Relaxed point defects in SbITe2Mg4 (I-42m)

Each is one defect in a periodic cell, named by the atoms that it adds and removes. Nearby atoms may have rearranged, and its site needn't be the most stable one. Unless it was free, the lattice is the bulk crystal's, which may come from another functional.

One interstitial Sb atom (I6Mg24Sb7Te12, charge +3), relaxed in r2SCAN+rVV10:
49
Lattice="3.2283 -9.6849 -6.6015 3.2283 9.6849 -6.6015 9.6849 -3.2283 6.6015" pbc="T T T"
Te 6.469 -3.105 -9.944
Te 6.4 3.146 -9.835
Mg 4.849 -4.664 -8.363
Mg 8.212 -1.647 -8.327
Mg 4.663 1.656 -8.292
I 6.468 -6.512 -6.674
I 6.421 0.036 -6.57
I 12.907 -0.03 -6.603
I 6.476 6.429 -6.584
Sb 9.614 -3.12 -6.544
Sb 9.71 3.149 -6.529
Mg 4.71 -1.838 -5.053
Mg 8.108 -4.731 -4.995
Mg 4.685 -8.181 -4.897
Mg 14.696 -4.58 -4.928
Mg 11.21 -1.733 -4.884
Mg 4.704 4.832 -4.854
Mg 8.105 1.789 -4.848
Mg 10.944 -8.045 -4.712
Te 6.481 -9.671 -3.383
Te 6.269 -3.42 -3.38
Te 12.878 -3.249 -3.3
Te 6.422 3.321 -3.277
Te 9.69 6.43 -3.286
Te 9.494 -6.369 -3.215
Te 3.479 -0.117 -3.207
Te 9.676 0.024 -3.172
Mg 7.717 -1.685 -1.938
Mg 11.653 1.71 -1.898
Mg 11.44 -5.035 -1.763
Mg 11.37 -11.405 -1.734
Mg 1.588 -1.467 -1.653
Mg 5.082 1.551 -1.668
Mg 7.855 5.107 -1.679
Mg 7.895 -8.044 -1.648
Mg 4.91 -5.114 -1.611
Sb 12.876 -6.58 -0.098
I 9.729 -3.208 0.027
Sb 6.563 -0.079 0.021
Sb 9.704 -0.011 0.012
Sb 12.86 0.068 -0.001
I 9.669 3.24 -0.005
Mg 11.488 -8.07 1.658
Mg 7.924 -4.994 1.738
Mg 4.96 -1.578 1.74
Mg 11.736 -1.601 1.931
Te 9.891 -6.336 3.165
Te 9.723 0.025 3.177
Sb 9.709 -3.155 6.51

One interstitial Sb atom (I6Mg24Sb7Te12, charge -1), loosely relaxed in r2SCAN+rVV10:
49
Lattice="3.2283 -9.6849 -6.6015 3.2283 9.6849 -6.6015 9.6849 -3.2283 6.6015" pbc="T T T"
Sb 6.479 -0.152 -13.041
Te 6.71 -3.297 -9.724
Mg 4.804 -4.801 -8.364
Mg 8.041 -1.382 -8.279
Mg 4.664 1.81 -8.344
Sb 3.367 -3.252 -6.663
I 6.525 -6.493 -6.55
I 12.952 -0.072 -6.552
Sb 9.71 3.177 -6.557
I 6.498 6.416 -6.57
Sb 9.336 -2.901 -6.543
I 6.323 0.182 -6.543
Sb 3.202 3.176 -6.511
I 11.902 -5.381 -6.317
Mg 4.735 -8.18 -4.916
Mg 14.728 -5.168 -4.948
Mg 11.285 -1.966 -4.916
Mg 4.803 -1.827 -4.869
Mg 4.771 4.679 -4.887
Mg 8.315 -4.769 -4.84
Mg 8.28 1.67 -4.829
Te 9.756 -0.189 -3.376
Te 6.509 -9.613 -3.312
Te 9.792 -6.576 -3.259
Te 3.257 -6.432 -3.284
Te 13.088 -3.312 -3.272
Te 3.299 -0.097 -3.252
Te 6.474 3.162 -3.304
Te 9.614 6.443 -3.281
Te 6.525 -3.291 -3.225
Mg 11.522 1.411 -2.024
Mg 7.429 5.355 -1.898
Mg 11.496 -4.995 -1.71
Mg 1.491 -1.508 -1.651
Mg 5.01 1.446 -1.657
Mg 8.022 -7.952 -1.648
Mg 5.006 -4.992 -1.641
Mg 7.989 -1.485 -1.644
Mg 11.396 -11.653 -1.533
I 9.719 -3.277 0.039
Sb 6.536 0.03 0.051
Sb 10.716 2.132 0.391
Mg 11.536 -7.959 1.598
Mg 7.919 -4.976 1.745
Mg 5.021 -1.448 1.697
Mg 8.306 1.398 1.653
Mg 11.42 -1.584 1.812
Te 9.821 -6.442 3.178
Te 9.69 -0.258 3.535

One interstitial Mg atom (I6Mg25Sb6Te12, charge +1, atomic moments summing to 0.3 μB), relaxed in r2SCAN+rVV10:
49
Lattice="3.2283 -9.6849 -6.6015 3.2283 9.6849 -6.6015 9.6849 -3.2283 6.6015" pbc="T T T"
Te 6.456 -3.178 -9.959
Te 6.402 3.18 -9.871
Mg 8.192 -1.701 -8.35
Mg 4.794 -4.708 -8.345
Mg 4.646 1.72 -8.279
I 6.477 -6.498 -6.64
Sb 9.633 -3.171 -6.603
I 6.424 0.011 -6.605
I 12.907 -0.005 -6.603
I 6.471 6.438 -6.569
Sb 9.675 3.191 -6.546
Mg 8.154 -4.73 -4.973
Mg 4.727 -1.806 -4.995
Mg 4.7 -8.189 -4.895
Mg 14.649 -4.64 -4.93
Mg 11.156 -1.726 -4.91
Mg 8.137 1.742 -4.872
Mg 4.683 4.726 -4.916
Te 6.342 -3.373 -3.353
Te 6.48 -9.667 -3.345
Te 12.872 -3.222 -3.308
Te 9.667 0.002 -3.255
Te 6.424 3.267 -3.29
Te 9.584 -6.398 -3.249
Te 3.42 -0.093 -3.21
Mg 7.806 -1.628 -1.876
Mg 11.518 1.637 -1.837
Mg 11.416 -11.409 -1.715
Mg 7.907 -7.977 -1.659
Mg 11.428 -4.983 -1.71
Mg 7.902 5.056 -1.714
Mg 4.904 -5.064 -1.638
Mg 1.562 -1.479 -1.642
Mg 5.091 1.493 -1.629
Sb 12.911 -6.522 -0.067
I 9.717 -3.25 0.018
Sb 0.018 0.038 -0.037
Sb 6.634 -0.037 0.03
Mg 9.709 -0.037 0.016
Sb 12.786 0.021 -0.005
I 9.667 3.33 -0.021
Mg 11.462 -7.991 1.669
Mg 7.938 -4.961 1.701
Mg 4.996 -1.481 1.684
Mg 7.873 1.618 1.84
Mg 11.633 -1.587 1.904
Te 9.799 -6.372 3.235
Te 6.465 -3.213 3.29
Te 9.721 -0.002 3.259

I in place of one Sb atom (I7Mg24Sb5Te12, charge +1, atomic moments summing to 0.3 μB), relaxed in r2SCAN+rVV10:
48
Lattice="3.2283 -9.6849 -6.6015 3.2283 9.6849 -6.6015 9.6849 -3.2283 6.6015" pbc="T T T"
I 6.469 0.006 -12.8
Te 6.539 -3.266 -9.852
Te 9.744 -0.099 -9.877
Te 6.365 3.276 -9.896
Mg 4.757 -4.668 -8.201
Mg 8.205 -1.735 -8.202
Mg 4.724 1.727 -8.239
Sb 9.668 -3.288 -6.552
Sb 3.227 -3.166 -6.573
I 6.441 -0.012 -6.587
Sb 3.232 3.26 -6.606
I 6.425 -6.509 -6.516
Mg 11.199 -1.703 -4.987
Mg 4.783 4.76 -4.985
Mg 8.212 1.748 -4.921
Mg 8.188 -4.707 -4.799
Mg 4.702 -1.717 -4.837
Mg 4.934 -7.994 -4.554
Mg 14.457 -4.932 -4.607
Te 9.681 -0.023 -3.351
Te 12.811 3.141 -3.418
Te 9.581 6.37 -3.404
Te 6.43 -3.208 -3.255
Te 12.872 -3.176 -3.273
Te 3.28 0.1 -3.26
Te 6.461 3.241 -3.346
Te 9.694 -6.457 -3.246
Mg 1.097 -1.171 -2.207
Mg 8.029 -8.042 -1.661
Mg 4.863 -4.886 -1.672
Mg 7.968 -1.477 -1.702
Mg 11.409 1.424 -1.739
Mg 5.06 1.53 -1.666
Mg 7.888 4.96 -1.706
Mg 11.384 -4.923 -1.646
I 9.818 -9.858 -0.122
Sb 6.389 -6.516 -0.134
I 3.073 -3.07 -0.126
I 9.668 -3.202 0.045
Sb 6.537 0.037 0.024
I 9.755 3.291 0.007
Mg 11.362 -7.99 1.566
Mg 7.852 -5.038 1.588
Mg 4.945 -1.519 1.562
Mg 11.452 -1.441 1.711
Mg 7.963 1.518 1.766
Te 9.77 0.086 3.341
Mg 8.526 -2.13 4.37

I in place of one Mg atom (I7Mg23Sb6Te12, charge -1), loosely relaxed in r2SCAN+rVV10:
48
Lattice="3.2283 -9.6849 -6.6015 3.2283 9.6849 -6.6015 9.6849 -3.2283 6.6015" pbc="T T T"
Te 6.517 -3.126 -9.849
Te 6.372 3.543 -9.575
Mg 8.394 -1.659 -8.325
Mg 4.831 -4.7 -8.23
Mg 4.722 1.868 -8.192
I 6.555 -6.41 -6.671
Sb 3.267 -3.215 -6.576
I 6.52 0.045 -6.595
Sb 9.743 -3.202 -6.55
I 3.381 -8.406 -5.457
Mg 8.221 -4.777 -4.954
Mg 4.834 -1.727 -4.94
Mg 11.214 -1.704 -4.857
Mg 8.239 1.781 -4.904
Mg 4.701 4.775 -4.862
Mg 14.741 -4.594 -4.832
Te 6.374 -9.542 -3.36
Te 9.723 -6.466 -3.29
Te 6.549 -3.222 -3.315
Te 3.39 0.041 -3.316
Te 9.72 0.043 -3.271
Te 6.499 3.279 -3.316
Te 12.956 -3.164 -3.228
Mg 1.863 -1.757 -1.916
Mg 11.337 -11.501 -1.756
Mg 7.941 -8.015 -1.759
Mg 11.469 -4.984 -1.703
Mg 7.992 -1.475 -1.696
Mg 7.98 4.982 -1.658
Mg 5.123 -4.915 -1.606
Mg 11.422 1.544 -1.626
Mg 5.053 1.589 -1.627
Sb 12.563 5.66 -0.699
I 9.711 -9.712 -0.022
Sb 6.583 -6.49 0.021
I 9.729 -3.22 0.025
Sb 6.474 -0.041 0.008
I 3.308 -3.217 0.087
Sb 12.837 0.036 0.118
I 9.572 3.139 0.068
Mg 11.482 -7.988 1.704
Mg 7.943 -4.913 1.717
Mg 11.398 -1.502 1.799
Mg 4.869 -1.329 1.77
Mg 7.938 1.407 1.755
Te 9.667 -6.495 3.233
Te 6.338 -3.195 3.201
Te 9.7 -0.018 3.434

I in place of one Mg atom (I7Mg23Sb6Te12, charge -2, atomic moments summing to 0.5 μB), relaxed in r2SCAN+rVV10:
48
Lattice="3.2283 -9.6849 -6.6015 3.2283 9.6849 -6.6015 9.6849 -3.2283 6.6015" pbc="T T T"
Te 6.553 -3.064 -9.848
Te 6.552 3.448 -9.509
Mg 4.853 -4.715 -8.336
Mg 8.38 -1.62 -8.258
Mg 4.725 1.982 -8.15
I 6.607 -6.346 -6.689
Sb 3.335 -3.276 -6.612
Sb 9.779 -3.121 -6.482
I 6.49 0.086 -6.501
I 3.309 -8.276 -5.851
Mg 8.243 -4.724 -4.925
Mg 4.81 -1.749 -4.912
Mg 14.959 -4.33 -4.8
Mg 11.223 -1.583 -4.775
Mg 8.252 1.809 -4.809
Mg 4.716 4.799 -4.85
Te 6.266 -9.505 -3.379
Te 9.54 6.48 -3.4
Te 6.58 -3.163 -3.272
Te 3.32 0.042 -3.32
Te 9.675 -6.467 -3.242
Te 13.005 -3.102 -3.197
Te 6.478 3.31 -3.247
Te 9.822 0.201 -3.134
Mg 1.71 -1.847 -2.08
Mg 7.819 -7.964 -1.732
Mg 11.523 -5.016 -1.717
Mg 8.06 -1.394 -1.675
Mg 5.031 1.557 -1.624
Mg 11.589 2.01 -1.559
Mg 8.011 4.99 -1.559
Mg 5.107 -4.793 -1.515
Sb 12.252 5.039 -0.875
I 9.621 -9.747 -0.15
I 9.756 -3.232 0.004
Sb 6.386 -0.119 0.022
Sb 6.532 -6.423 0.087
I 3.225 -3.152 0.069
Sb 12.789 0.17 0.098
I 9.323 3.045 0.195
Mg 11.751 -8.416 1.497
Mg 11.397 -1.455 1.742
Mg 8.009 -4.98 1.816
Mg 4.781 -1.355 1.812
Mg 7.814 1.305 1.826
Te 9.91 -6.731 2.848
Te 9.656 -0.112 3.446
Mg 8.23 -2.077 4.93

Te in place of one Mg atom (I6Mg23Sb6Te13, charge +2), relaxed in r2SCAN+rVV10:
48
Lattice="3.2283 -9.6849 -6.6015 3.2283 9.6849 -6.6015 9.6849 -3.2283 6.6015" pbc="T T T"
Te 6.407 -3.249 -10.053
Te 9.466 -0.203 -9.699
Te 6.189 2.987 -9.637
Mg 4.722 -4.705 -8.378
Mg 7.839 -1.927 -8.138
Mg 4.501 1.302 -8.104
I 6.826 -6.091 -7.042
Sb 9.849 -3.022 -6.72
Sb 3.37 3.319 -6.726
Sb 3.232 -3.324 -6.58
Sb 16.075 -3.208 -6.535
I 6.404 -0.083 -6.445
Mg 8.301 -4.584 -5.047
Te 4.769 -8.092 -4.879
Mg 8.289 1.726 -4.904
Mg 4.826 4.711 -4.915
Mg 14.48 -4.766 -4.844
Mg 4.628 -1.826 -4.806
Mg 11.184 -1.61 -4.846
Te 9.607 -6.496 -3.435
Te 6.586 3.269 -3.362
Te 12.711 -3.372 -3.291
Te 6.447 -3.335 -3.346
Te 3.246 0.082 -3.325
Te 9.645 -0.009 -3.212
Mg 7.905 -7.909 -1.761
Mg 5.069 1.551 -1.785
Mg 8.015 5.016 -1.759
Mg 11.464 -11.169 -1.709
Mg 5.001 -5.057 -1.695
Mg 7.85 -1.56 -1.678
Mg 1.661 -1.435 -1.654
Mg 11.426 1.534 -1.744
Mg 11.274 -5.162 -1.645
I 9.708 -9.6 0.018
Sb 6.534 -6.447 0.027
I 3.291 -3.214 -0.006
I 9.722 -3.207 -0.03
Sb 6.371 -0.018 -0.01
I 9.691 3.252 -0.041
Mg 11.516 -1.458 1.564
Mg 7.928 1.451 1.635
Mg 8.023 -4.89 1.69
Mg 4.979 -1.503 1.749
Mg 11.405 -7.937 1.782
Te 9.765 0.025 3.175
Te 9.737 -6.339 3.386
Te 6.592 -3.146 3.363

Mg in place of one I atom (I5Mg25Sb6Te12, charge +3), relaxed in r2SCAN+rVV10:
48
Lattice="3.2283 -9.6849 -6.6015 3.2283 9.6849 -6.6015 9.6849 -3.2283 6.6015" pbc="T T T"
Te 6.589 -3.349 -10.088
Mg 4.608 2.199 -8.932
Mg 8.513 -2.013 -8.621
Mg 4.879 -4.569 -8.313
I 6.47 -6.394 -6.684
Sb 3.428 -2.822 -6.696
Sb 9.757 -3.217 -6.579
Sb 9.737 3.09 -6.559
Mg 3.375 0.036 -6.52
Sb 3.463 2.894 -6.55
Mg 4.789 -8.162 -4.976
Mg 8.213 -4.749 -4.986
Mg 14.768 -4.747 -4.95
Mg 11.292 -1.713 -4.968
Mg 4.968 4.574 -4.941
Mg 8.525 1.811 -4.558
Mg 4.539 -2.17 -4.292
Te 3.403 -6.176 -3.546
Te 6.492 -9.663 -3.383
Te 9.617 -6.531 -3.372
Te 3.195 0.06 -3.351
Te 12.99 -3.266 -3.288
Te 9.881 -0.133 -3.17
Te 12.978 3.142 -3.234
Te 6.586 3.199 -3.2
Te 6.63 -3.366 -3.147
Mg 11.239 -4.999 -1.87
Mg 11.426 -11.402 -1.731
Mg 7.973 -8.047 -1.691
Mg 1.449 -1.478 -1.656
Mg 5.009 1.501 -1.686
Mg 5.036 -5.026 -1.557
Mg 8.009 -1.485 -1.646
Mg 11.564 1.36 -1.57
Mg 8.084 4.963 -1.618
Sb 12.918 -12.837 -0.014
I 9.811 -9.607 0.014
I 3.255 -3.257 -0.034
Sb 6.466 -0.025 -0.023
I 9.835 3.147 0.009
I 9.766 -3.24 0.091
Mg 11.473 -7.693 1.519
Mg 7.947 1.52 1.613
Mg 5.021 -1.513 1.687
Mg 7.935 -5.079 1.787
Mg 11.243 -1.274 1.862
Te 6.503 -3.24 3.289
Te 9.633 0.22 3.431

Mg in place of one I atom (I5Mg25Sb6Te12, charge -3), relaxed in r2SCAN+rVV10:
48
Lattice="3.2283 -9.6849 -6.6015 3.2283 9.6849 -6.6015 9.6849 -3.2283 6.6015" pbc="T T T"
Sb 6.468 0.052 -13.083
Te 6.423 -3.428 -10.07
Mg 7.397 -1.183 -8.475
Mg 5.238 0.966 -8.501
Mg 4.656 -4.774 -8.407
I 6.427 -6.488 -6.723
Sb 9.14 -2.713 -6.701
I 12.837 -0.07 -6.591
Sb 3.793 2.718 -6.64
I 6.511 6.431 -6.488
Mg 6.498 0.121 -5.938
Mg 4.625 -1.837 -5.387
Mg 8.072 -4.587 -5.03
Mg 10.892 -1.651 -4.92
Mg 8.361 1.843 -4.855
Mg 4.853 4.473 -4.856
Mg 4.735 -8.144 -4.773
Mg 14.629 -4.703 -4.801
Te 9.594 -6.445 -3.535
Te 12.671 -3.251 -3.462
Te 6.289 -3.281 -3.357
Te 6.515 -9.664 -3.296
Te 3.208 -0.169 -3.314
Te 3.241 -6.391 -3.244
Te 9.689 6.516 -3.166
Te 9.869 0.148 -3.07
Te 12.964 3.211 -3.09
Te 6.659 3.379 -3.062
Mg 7.868 -1.451 -1.953
Mg 5.042 1.407 -1.9
Mg 11.274 -4.992 -1.818
Mg 11.508 -11.368 -1.653
Mg 7.961 -7.884 -1.728
Mg 5.048 -5.024 -1.614
Mg 1.543 -1.444 -1.543
Mg 7.667 5.41 -1.491
Mg 11.852 1.183 -1.447
Sb 12.593 -6.705 -0.192
Sb 6.462 -0.052 -0.094
I 9.712 -3.155 -0.036
I 9.727 3.267 -0.003
Sb 6.719 -6.303 0.094
Mg 7.979 1.512 1.533
Mg 11.599 -1.573 1.634
Mg 5.032 -1.436 1.734
Mg 11.353 -7.988 1.794
Mg 8.079 -4.878 1.894
Te 9.698 -0.078 3.122

Mg in place of one I atom (I5Mg25Sb6Te12, charge -2, atomic moments summing to 0.2 μB), relaxed in r2SCAN+rVV10:
48
Lattice="3.2283 -9.6849 -6.6015 3.2283 9.6849 -6.6015 9.6849 -3.2283 6.6015" pbc="T T T"
Sb 6.452 0.047 -13.097
Te 6.458 -3.355 -10.089
Te 9.652 0.015 -9.871
Mg 5.188 1.089 -8.914
Mg 4.73 -4.707 -8.394
Mg 7.335 -1.1 -8.309
Sb 9.15 -2.783 -6.763
I 6.494 -6.447 -6.671
Sb 3.29 -3.165 -6.685
Sb 3.738 2.691 -6.724
Sb 9.765 3.153 -6.46
I 6.478 6.403 -6.516
Mg 5.926 0.673 -6.156
Mg 4.957 -1.743 -4.954
Mg 10.898 -1.637 -5.047
Mg 4.799 -8.119 -4.883
Mg 14.588 -4.801 -4.937
Mg 8.213 -4.594 -4.949
Mg 4.793 4.478 -4.899
Mg 8.21 1.62 -4.753
Te 12.64 -3.282 -3.629
Te 9.688 -6.453 -3.403
Te 3.263 -6.319 -3.416
Te 6.445 -3.372 -3.171
Te 3.233 -0.136 -3.22
Te 12.973 3.192 -3.185
Te 9.674 6.488 -3.18
Te 9.806 -0.004 -3.074
Te 6.577 3.325 -3.101
Mg 11.421 -4.953 -1.769
Mg 5.024 1.435 -1.758
Mg 11.518 -11.39 -1.695
Mg 7.925 -7.905 -1.747
Mg 7.933 -1.55 -1.684
Mg 4.973 -5.114 -1.565
Mg 1.496 -1.476 -1.554
Mg 11.84 1.162 -1.613
Mg 7.679 5.325 -1.542
I 9.707 3.183 -0.082
I 9.698 -9.659 -0.042
Sb 6.448 -0.049 0.017
I 9.703 -3.27 0.067
Mg 11.455 -7.83 1.614
Mg 8.009 1.493 1.615
Mg 11.613 -1.606 1.659
Mg 4.957 -1.455 1.785
Mg 7.928 -5.002 1.859
Te 9.775 -0.054 3.177

Mg in place of one Te atom (I6Mg25Sb6Te11, charge -2), relaxed in r2SCAN+rVV10:
48
Lattice="3.2283 -9.6849 -6.6015 3.2283 9.6849 -6.6015 9.6849 -3.2283 6.6015" pbc="T T T"
Mg 6.704 1.678 -10.701
Te 6.467 -3.262 -10.142
Mg 5.662 3.656 -8.765
Mg 8.125 -1.663 -8.493
Mg 4.887 0.879 -8.523
Mg 4.814 -4.664 -8.371
Sb 3.496 2.977 -6.893
Sb 9.592 -3.227 -6.787
I 6.445 -6.425 -6.723
Sb 3.277 -3.217 -6.646
Sb 3.285 -9.415 -6.547
I 6.587 -0.227 -6.265
Mg 11.084 -1.753 -5.069
Mg 4.812 4.679 -5.145
Mg 8.17 -4.77 -5.043
Mg 14.672 -4.574 -4.985
Mg 8.3 1.786 -4.95
Mg 4.707 -1.877 -4.756
Te 12.549 -3.519 -3.498
Te 6.181 -9.372 -3.359
Te 9.598 -6.588 -3.409
Te 6.489 3.26 -3.404
Te 3.258 0.024 -3.279
Te 9.737 -0.019 -3.323
Te 6.521 -3.359 -3.24
Mg 11.605 1.41 -1.811
Mg 7.981 5.033 -1.822
Mg 11.443 -11.348 -1.748
Mg 7.839 -7.955 -1.686
Mg 11.255 -5.164 -1.705
Mg 7.956 -1.51 -1.739
Mg 4.982 1.607 -1.708
Mg 4.944 -5.021 -1.504
Mg 1.512 -1.385 -1.53
I 9.787 3.212 -0.197
I 9.591 -9.7 -0.147
Sb 6.491 0.047 -0.065
I 9.757 -3.205 0.015
Sb 6.697 -6.337 0.151
I 3.306 -2.928 0.26
Mg 11.947 -8.439 1.613
Mg 11.582 -1.469 1.599
Mg 8.044 1.536 1.574
Mg 4.907 -1.117 1.838
Mg 8.178 -4.965 1.924
Te 6.481 -3.095 3.221
Te 9.789 0.038 3.173
Te 10.02 -6.519 3.369

Mg in place of one Te atom (I6Mg25Sb6Te11, charge +3, atomic moments summing to 0.2 μB), relaxed in r2SCAN+rVV10:
48
Lattice="3.2283 -9.6849 -6.6015 3.2283 9.6849 -6.6015 9.6849 -3.2283 6.6015" pbc="T T T"
Te 6.457 -3.263 -9.875
Te 9.661 0.018 -9.775
Mg 4.681 -4.753 -8.347
Mg 8.108 -1.754 -8.243
Mg 4.502 1.46 -7.971
I 6.547 -6.405 -6.673
Sb 3.315 -3.255 -6.56
Sb 9.675 -3.217 -6.627
Sb 16.048 -3.179 -6.56
I 12.829 -0.003 -6.642
Sb 3.243 3.336 -6.609
I 6.46 -0.01 -6.525
I 6.306 6.612 -6.456
Mg 5.403 -8.629 -5.436
Mg 14.634 -4.944 -4.938
Mg 8.266 -4.694 -4.884
Mg 11.017 -1.705 -4.889
Mg 8.185 1.812 -4.878
Mg 4.676 -1.706 -4.805
Mg 14.817 -1.439 -4.776
Mg 4.742 4.666 -4.808
Te 9.785 -6.449 -3.367
Te 12.947 -3.228 -3.4
Te 6.519 -3.163 -3.349
Te 3.196 0.074 -3.274
Te 9.68 0.08 -3.298
Te 9.73 6.358 -3.262
Te 6.494 3.235 -3.243
Te 12.911 3.279 -3.246
Mg 7.856 -7.682 -1.865
Mg 11.42 -11.387 -1.842
Mg 1.49 -1.43 -1.738
Mg 7.985 -1.427 -1.717
Mg 5.04 1.471 -1.713
Mg 11.4 1.526 -1.709
Mg 11.409 -5.043 -1.616
Mg 7.968 4.953 -1.64
Mg 5.399 -4.165 -1.097
Sb 6.38 -6.401 -0.031
I 9.721 -3.226 -0.046
Sb 6.318 -0.17 0.022
I 9.649 3.168 0.01
Mg 11.234 -7.799 1.573
Mg 11.438 -1.472 1.631
Mg 7.877 1.364 1.633
Mg 7.977 -4.991 1.658
Mg 4.977 -1.518 1.937
Te 9.693 -0.005 3.231

Mg in place of one Te atom (I6Mg25Sb6Te11, charge -1, atomic moments summing to 0.2 μB), relaxed in r2SCAN+rVV10:
48
Lattice="3.2283 -9.6849 -6.6015 3.2283 9.6849 -6.6015 9.6849 -3.2283 6.6015" pbc="T T T"
Mg 6.86 1.435 -10.548
Te 6.453 -3.237 -10.095
Te 9.474 0.186 -9.924
Mg 5.667 3.563 -8.801
Mg 4.791 0.883 -8.465
Mg 4.835 -4.732 -8.362
Mg 8.206 -1.778 -8.427
Sb 3.536 3.052 -6.892
I 6.466 -6.452 -6.693
Sb 9.692 -3.268 -6.714
Sb 3.304 -3.263 -6.65
Sb 3.273 -9.386 -6.481
I 6.59 -0.22 -6.358
Mg 14.623 -4.65 -5.054
Mg 4.802 4.715 -5.057
Mg 8.225 -4.826 -5.042
Mg 11.153 -1.724 -5.034
Mg 8.263 1.785 -4.945
Mg 4.732 -1.845 -4.816
Te 12.58 -3.555 -3.475
Te 9.595 -6.636 -3.371
Te 6.488 3.258 -3.371
Te 6.604 -3.273 -3.337
Te 3.285 0.024 -3.305
Te 9.771 0.028 -3.342
Mg 4.956 -4.867 -1.753
Mg 11.62 1.467 -1.828
Mg 8.018 5.001 -1.798
Mg 11.452 -11.326 -1.717
Mg 7.831 -7.981 -1.651
Mg 11.261 -5.204 -1.691
Mg 8.01 -1.473 -1.745
Mg 4.989 1.588 -1.693
Mg 1.478 -1.287 -1.566
I 9.784 3.164 -0.16
Sb 6.486 0.009 -0.066
I 9.652 -9.627 -0.049
Sb 6.492 -6.315 0.013
I 9.766 -3.208 -0.028
I 3.253 -2.989 0.133
Mg 11.615 -1.487 1.567
Mg 8.016 1.466 1.622
Mg 11.762 -8.045 1.842
Mg 7.997 -4.909 1.764
Mg 4.903 -1.236 1.775
Te 9.823 -0.006 3.164
Te 9.838 -6.323 3.327
Te 6.474 -3.082 3.253

Mg in place of one Sb atom (I6Mg25Sb5Te12, charge -1), relaxed in r2SCAN+rVV10:
48
Lattice="3.2283 -9.6849 -6.6015 3.2283 9.6849 -6.6015 9.6849 -3.2283 6.6015" pbc="T T T"
Mg 5.9 -1.797 -11.765
Te 9.768 -0.021 -9.801
Te 6.677 -3.481 -9.707
Mg 4.818 1.725 -8.399
Mg 4.693 -4.75 -8.191
Mg 8.306 -1.787 -8.186
Sb 3.266 3.116 -6.659
Sb 9.626 3.144 -6.693
I 6.448 -0.077 -6.582
I 6.341 6.514 -6.552
I 6.431 -6.466 -6.486
Sb 9.806 -3.318 -6.548
Mg 15.477 -2.351 -6.24
Mg 8.138 -4.652 -4.883
Mg 11.376 -1.832 -4.918
Mg 8.265 1.594 -4.936
Mg 4.811 4.569 -4.941
Mg 4.461 -1.647 -4.677
Mg 4.658 -8.192 -4.569
Te 13.39 -3.326 -3.642
Te 9.511 6.339 -3.497
Te 9.723 -6.351 -3.308
Te 6.405 -3.122 -3.281
Te 9.784 -0.142 -3.336
Te 6.466 3.013 -3.327
Te 12.817 3.237 -3.319
Te 3.252 -6.194 -3.17
Te 2.819 -0.037 -3.007
Mg 11.662 -4.856 -1.933
Mg 7.91 4.827 -1.75
Mg 8.073 -7.928 -1.685
Mg 7.972 -1.462 -1.671
Mg 4.811 1.421 -1.696
Mg 11.431 1.435 -1.713
Mg 4.95 -4.766 -1.537
I 9.7 3.185 -0.114
I 9.744 -9.652 0.04
Sb 12.896 -6.326 -0.01
I 9.7 -3.242 -0.033
Sb 6.405 0.009 -0.019
Mg 7.887 1.642 1.549
Mg 7.883 -5.065 1.593
Mg 4.869 -1.503 1.617
Mg 11.399 -7.847 1.692
Mg 11.434 -1.471 1.724
Te 9.685 0.21 3.126
Mg 8.484 -2.053 4.218
Mg 10.159 -4.485 5.279

Mg in place of one Sb atom (I6Mg25Sb5Te12, charge -3), relaxed in r2SCAN+rVV10:
48
Lattice="3.2283 -9.6849 -6.6015 3.2283 9.6849 -6.6015 9.6849 -3.2283 6.6015" pbc="T T T"
Te 6.395 -3.211 -10.021
Mg 8.183 -1.786 -8.455
Mg 4.703 -4.71 -8.405
Mg 4.642 1.727 -8.437
I 6.539 -6.325 -6.651
Sb 9.675 -3.215 -6.685
I 6.414 -0.033 -6.719
Sb 9.626 3.171 -6.67
I 12.867 0.055 -6.491
I 6.517 6.322 -6.433
Mg 15.428 -3.996 -5.178
Mg 8.21 -4.694 -4.959
Mg 11.198 -1.791 -4.954
Mg 8.126 1.688 -4.968
Mg 4.517 -8.384 -4.938
Mg 4.648 -1.706 -4.947
Mg 4.611 4.665 -4.941
Te 12.947 -3.299 -3.434
Te 6.421 -3.232 -3.351
Te 9.593 -0.101 -3.376
Te 6.344 3.113 -3.35
Te 9.682 -6.446 -3.331
Te 3.132 -0.09 -3.302
Te 12.811 3.209 -3.295
Te 6.545 -9.654 -3.242
Te 3.232 -6.374 -3.243
Te 9.731 6.364 -3.211
Mg 11.453 -4.926 -1.76
Mg 11.331 1.405 -1.776
Mg 7.857 4.881 -1.789
Mg 4.919 -4.9 -1.654
Mg 7.887 -1.533 -1.69
Mg 4.822 1.407 -1.692
Mg 8.032 -7.983 -1.646
Mg 11.888 5.283 -1.456
Mg 12.436 -11.346 -0.681
Mg 1.656 -0.517 -0.587
I 9.545 3.098 -0.18
Sb 12.825 -0.088 -0.061
Sb 12.877 -6.483 -0.041
I 9.613 -3.273 0
Sb 6.363 -0.078 0.008
Mg 11.397 -7.934 1.726
Mg 7.816 -5.07 1.689
Mg 7.917 1.431 1.664
Mg 4.971 -1.584 1.803
Mg 11.381 -1.488 1.775
Te 9.594 -0.022 3.315
